Relaxed surfaces of NbTa2C2 (R-3m)

Miller indices refer to the conventional cell with roughly a = 3.1 Å, c = 22.8 Å. A slab's termination, or an adsorbate's site, needn't be the most stable one. Unless it was free, the lattice is the bulk crystal's, which may come from another functional.

A (0001) slab (2 C, 1 Nb and 2 Ta atoms), relaxed in RPBE:
5
Lattice="3.1685 0 0 -1.5842 2.744 0 0 0 19.9598" pbc="T T F"
Ta 0 0 7.525
C 1.584 0.915 8.609
Nb 0 1.829 9.98
C 0 0 11.351
Ta 1.584 0.915 12.435

A (0001) slab with O added as an adsorbate (6 C, 3 Nb, 1 O and 6 Ta atoms), relaxed in RPBE with the first 9 atoms held:
16
Lattice="0 5.4879 0 -4.7527 2.744 0 0 0 19.9598" pbc="T T F"
Ta 0 0 6.275
Ta -1.584 2.744 6.275
Ta -3.168 5.488 6.275
C -1.584 0.915 7.359
C -3.168 3.659 7.359
C 0 3.659 7.359
Nb -3.168 1.829 8.73
Nb 0 1.829 8.73
Nb -1.584 4.573 8.73
C -4.736 2.734 10.071
C -1.601 2.734 10.071
C -3.168 5.508 10.071
Ta -1.628 0.94 11.215
Ta -3.169 3.608 11.215
Ta -4.709 6.428 11.215
O -3.167 1.829 12.363

A (0001) slab with O added as an adsorbate (6 C, 3 Nb, 1 O and 6 Ta atoms), relaxed in RPBE with the first 9 atoms held:
16
Lattice="0 5.4879 0 -4.7527 2.744 0 0 0 19.9598" pbc="T T F"
Ta 0 0 6.275
Ta -1.584 2.744 6.275
Ta -3.168 5.488 6.275
C -1.584 0.915 7.359
C -3.168 3.659 7.359
C 0 3.659 7.359
Nb -3.168 1.829 8.73
Nb 0 1.829 8.73
Nb -1.584 4.573 8.73
C 0 0 9.952
C -1.584 2.744 10.163
C -3.168 5.488 10.163
Ta -1.502 0.867 11.232
Ta -3.25 3.611 11.232
Ta 0 3.753 11.232
O 0 0 12.472
